Relaxed surfaces of AlPtBe4 (P-6m2)

Miller indices refer to the conventional cell with roughly a = 4.3 Å, c = 3.9 Å. A slab's termination, or an adsorbate's site, needn't be the most stable one. Unless it was free, the lattice is the bulk crystal's, which may come from another functional.

A (10-10) slab (4 Al, 16 Be and 4 Pt atoms), relaxed in r2SCAN with the first 9 atoms held:
24
Lattice="3.8981 0 0 0 4.4197 0 0 0 28.2642" pbc="T T F"
Pt 0 2.21 12.223
Be 1.949 1.096 12.866
Be 1.949 3.323 12.866
Be 0 0 13.499
Be 1.949 0 14.765
Al 0 2.21 14.775
Pt 0 0 16.051
Be 1.949 1.113 16.694
Be 1.949 3.306 16.694
Be 1.949 0 7.161
Al 0 2.21 7.166
Pt 0 0 8.322
Be 1.949 1.11 9.079
Be 1.949 3.31 9.079
Be 0 2.21 9.658
Al 0 0 10.907
Be 1.949 2.21 10.951
Be 0 2.21 17.349
Al 0 0 18.566
Be 1.949 2.21 18.63
Pt 0 2.21 19.936
Be 1.949 1.081 20.614
Be 1.949 3.338 20.614
Be 0 0 20.932

A (0001) slab (4 Al, 16 Be and 4 Pt atoms), relaxed in r2SCAN with the first 12 atoms held:
24
Lattice="4.4197 0 0 -2.2098 3.8275 0 0 0 27.8633" pbc="T T F"
Al 0 0 11.008
Be 2.21 1.276 11.008
Pt 0 2.552 11.008
Be 2.21 0.01 12.957
Be 1.113 1.909 12.957
Be 3.306 1.909 12.957
Al 0 0 14.906
Be 2.21 1.276 14.906
Pt 0 2.552 14.906
Be 2.21 0.01 16.855
Be 1.113 1.909 16.855
Be 3.306 1.909 16.855
Be 2.21 1.276 7.193
Pt 0 2.552 7.167
Al 0 0 7.365
Be 2.21 0.018 9.067
Be 1.121 1.905 9.067
Be 3.299 1.905 9.067
Be 2.21 1.276 18.731
Pt 0 2.552 18.772
Al 0 0 19.412
Be 2.21 0.03 20.781
Be 1.131 1.899 20.781
Be 3.288 1.899 20.781

A (11-20) slab (5 Al, 20 Be and 5 Pt atoms), relaxed in r2SCAN:
30
Lattice="3.8981 0 0 0 7.6551 0 0 0 25.2862" pbc="T T F"
Be 1.949 6.026 7.468
Be 1.949 3.776 7.918
Al 0 7.599 8.208
Be 0 2.701 8.276
Pt 0 5.053 8.274
Be 1.949 1.687 8.839
Be 1.949 5.491 9.523
Be 1.949 7.611 10.267
Pt 0 1.304 10.377
Be 0 6.376 10.422
Al 0 3.843 10.491
Be 1.949 1.943 11.471
Be 1.949 5.82 11.571
Al 0 0.053 12.643
Be 0 2.569 12.643
Be 1.949 3.841 12.643
Pt 0 5.179 12.643
Be 1.949 5.82 13.715
Be 1.949 1.943 13.815
Al 0 3.843 14.795
Pt 0 1.304 14.909
Be 0 6.376 14.865
Be 1.949 7.611 15.02
Be 1.949 5.491 15.763
Be 1.949 1.687 16.447
Be 0 2.701 17.01
Pt 0 5.053 17.012
Al 0 7.599 17.078
Be 1.949 3.776 17.369
Be 1.949 6.026 17.819

A (10-11) slab (5 Al, 20 Be and 5 Pt atoms), relaxed in r2SCAN with the first 11 atoms held:
30
Lattice="4.4197 0 0 2.2098 5.4631 0 0 0 26.965" pbc="T T F"
Be 2.21 4.179 11.2
Be 4.42 0.994 11.662
Al 2.21 0.1 12.572
Be 3.323 2.828 12.576
Be 5.516 2.828 12.576
Pt 2.21 4.669 13.483
Be 4.42 1.497 13.931
Be 4.42 3.775 14.393
Be 1.113 0.146 15.307
Be 3.306 0.146 15.307
Al 2.21 2.881 15.303
Be 3.378 2.66 7.273
Be 5.462 2.66 7.273
Al 4.42 0.351 7.476
Pt 4.42 4.507 8.018
Be 2.21 1.346 8.439
Be 2.21 3.685 8.851
Be 1.106 0.028 9.858
Be 3.313 0.028 9.858
Al 4.42 3.002 10.059
Pt 2.21 1.865 10.77
Pt 4.42 1.971 16.248
Be 4.42 4.249 16.675
Be 2.21 1.035 17.08
Be 3.354 2.921 18.126
Be 5.485 2.921 18.126
Al 4.42 0.711 18.558
Pt 4.42 4.865 18.868
Be 2.21 1.614 19.348
Be 2.21 4.032 19.43

A (21-30) slab (8 Al, 32 Be and 8 Pt atoms), relaxed in r2SCAN with the first 19 atoms held:
48
Lattice="3.8981 0 0 0 11.6933 0 0 0 26.5334" pbc="T T F"
Pt 0 6.682 11.218
Be 1.949 5.419 11.461
Be 1.949 11.279 11.45
Be 0 4.176 11.7
Al 0 1.67 12.183
Be 1.949 7.524 12.19
Pt 0 10.858 12.665
Be 1.949 3.762 12.897
Be 1.949 9.596 12.908
Be 0 8.352 13.147
Be 1.949 0.006 13.637
Al 0 5.847 13.629
Pt 0 3.341 14.112
Be 1.949 7.938 14.343
Be 1.949 2.078 14.355
Be 0 0.835 14.594
Be 1.949 4.183 15.083
Al 0 10.023 15.076
Pt 0 7.517 15.558
Be 1.949 10.688 7.343
Al 0 0.7 7.818
Be 1.949 8.636 8.323
Be 1.949 2.344 8.411
Pt 0 9.943 8.394
Be 0 7.612 8.848
Al 0 4.984 9.354
Be 1.949 10.735 9.459
Pt 0 2.471 9.648
Be 1.949 6.787 9.691
Be 1.949 1.26 10.264
Be 0 11.669 10.256
Be 1.949 3.493 10.516
Al 0 9.179 10.785
Be 1.949 0.381 15.825
Be 0 4.962 16.038
Be 1.949 6.218 15.955
Al 0 2.473 16.469
Be 1.949 8.151 17.021
Be 1.949 4.294 17.129
Pt 0 11.654 17.08
Be 0 9.264 17.391
Be 1.949 10.355 17.383
Al 0 6.612 17.974
Be 1.949 0.862 18.073
Pt 0 4.113 18.42
Be 0 1.758 18.755
Be 1.949 2.919 18.966
Be 1.949 5.22 19.035
